Relaxed structures: In0.5Al0.5P0.9375Sb0.0625/GaP0.5625Sb0.4375 on GaAs(001)

Each layer is strained to the substrate's lattice, and an alloy is one quasirandom cell.

Bulk In0.5Al0.5P0.9375Sb0.0625, strained in its (001) plane (8 Al, 8 In, 15 P and 1 Sb atoms), relaxed in r2SCAN+rVV10:
32
Lattice="7.9917 0 0 0 7.9917 0 0 0 11.5273" pbc="T T T"
Al 3.964 4.013 0.668
In 3.963 7.957 0.66
In 0.041 0.083 0.795
In 0.038 3.929 0.786
P 5.862 3.978 2.081
P 5.964 0.022 2.201
P 2.14 4.094 2.195
P 2.037 7.901 2.316
In 2.047 2.036 3.684
In 5.936 2.038 3.691
Al 2.036 5.961 3.664
In 5.959 5.958 3.66
P 0.108 5.878 5.045
P 7.99 2.101 5.163
P 3.885 5.991 5.159
P 3.989 2 5.271
Al 0.033 4.026 6.521
Al 3.963 4.007 6.502
In 0.036 7.95 6.535
Al 3.961 7.981 6.503
P 5.972 4.078 7.771
P 2.02 3.972 7.887
P 5.862 7.914 7.881
P 2.135 0.025 7.997
Al 2.164 5.962 9.201
Al 5.806 5.959 9.185
Al 2.038 2.031 9.323
In 5.966 2.034 9.32
Sb 7.976 6.006 10.577
P 0.116 2.002 10.694
P 3.989 5.874 10.697
P 3.887 2.1 10.801

A superlattice of the two layers (10 Al, 24 Ga, 14 In, 38 P and 10 Sb atoms), relaxed in r2SCAN:
96
Lattice="7.9917 0 0 0 7.9917 0 0 0 34.6518" pbc="T T T"
In 0.017 7.97 0.625
In 3.985 0.096 0.737
In 0.055 4.011 0.675
Al 3.955 3.899 0.761
P 5.914 3.975 2.066
P 6.031 0.011 2.189
P 2.092 4.067 2.2
P 1.968 7.898 2.26
Al 2.028 5.964 3.637
In 1.984 2.007 3.678
In 6.005 2.032 3.678
In 5.955 5.953 3.654
P 0.11 5.873 5.04
P 3.876 5.991 5.139
P 3.993 1.99 5.204
P 7.991 2.091 5.219
Al 0.036 4.034 6.534
Al 3.96 3.991 6.471
Al 3.96 7.988 6.481
In 0.036 7.928 6.556
P 5.961 4.075 7.764
P 2.032 3.97 7.884
P 5.85 7.911 7.877
P 2.147 0.023 7.996
Al 2.173 5.958 9.202
Al 5.798 5.957 9.18
Al 2.043 2.03 9.328
In 5.963 2.031 9.321
Sb 7.974 6.009 10.57
P 0.117 1.994 10.696
P 3.992 5.87 10.7
P 3.889 2.102 10.814
Al 3.973 4.019 12.208
In 3.96 7.949 12.193
In 0.053 0.078 12.337
In 0.024 3.928 12.308
P 5.865 3.98 13.636
P 5.961 0.017 13.731
P 2.129 4.111 13.71
P 2.05 7.895 13.87
In 5.922 2.022 15.237
In 2.073 2.064 15.196
Al 2.022 5.942 15.219
In 5.978 5.971 15.213
P 0.107 5.951 16.638
P 0.02 2.047 16.659
P 3.892 5.951 16.691
P 3.977 2.023 16.833
Ga 0.123 0.021 17.889
Ga 0.014 3.986 18.039
Ga 3.856 7.949 18.002
Ga 3.986 4.022 18.128
P 1.951 0.014 19.376
P 1.968 3.988 19.402
P 6.029 3.991 19.439
Sb 6.023 7.976 19.417
Ga 1.98 2.005 20.743
Ga 1.896 5.996 20.669
Ga 5.998 2.113 20.909
Ga 6.151 5.852 20.874
P 0.059 2.017 22.162
P 3.922 2.029 22.163
P 0.1 5.97 22.193
Sb 3.952 5.985 22.25
Ga 0.118 0.011 23.493
Ga 0.139 3.981 23.516
Ga 3.856 0.189 23.646
Ga 3.83 3.826 23.678
P 1.94 0.057 25.027
P 1.931 3.941 25.038
Sb 6.032 0.072 25.064
Sb 6.031 3.94 25.071
Ga 1.971 5.978 26.283
Ga 1.87 2.02 26.452
Ga 5.969 6.009 26.59
Ga 6.192 2 26.767
P 0.126 2.028 28.074
Sb 3.945 2.018 28.054
Sb 0.071 5.991 28.06
Sb 3.882 5.964 28.062
Ga 0.167 0.168 29.5
Ga 3.799 0.005 29.632
Ga 0.054 3.854 29.585
Ga 3.977 3.979 29.741
Sb 6.014 0.047 30.971
P 6.053 3.921 30.971
P 1.961 3.957 31.017
P 1.945 0.065 31.051
Ga 6.158 5.841 32.332
Ga 1.872 5.991 32.269
Ga 1.997 2.036 32.448
Ga 5.977 2.124 32.539
P 0.033 5.964 33.725
P 0.024 2.023 33.783
Sb 3.994 5.898 33.757
P 3.955 2.119 33.861
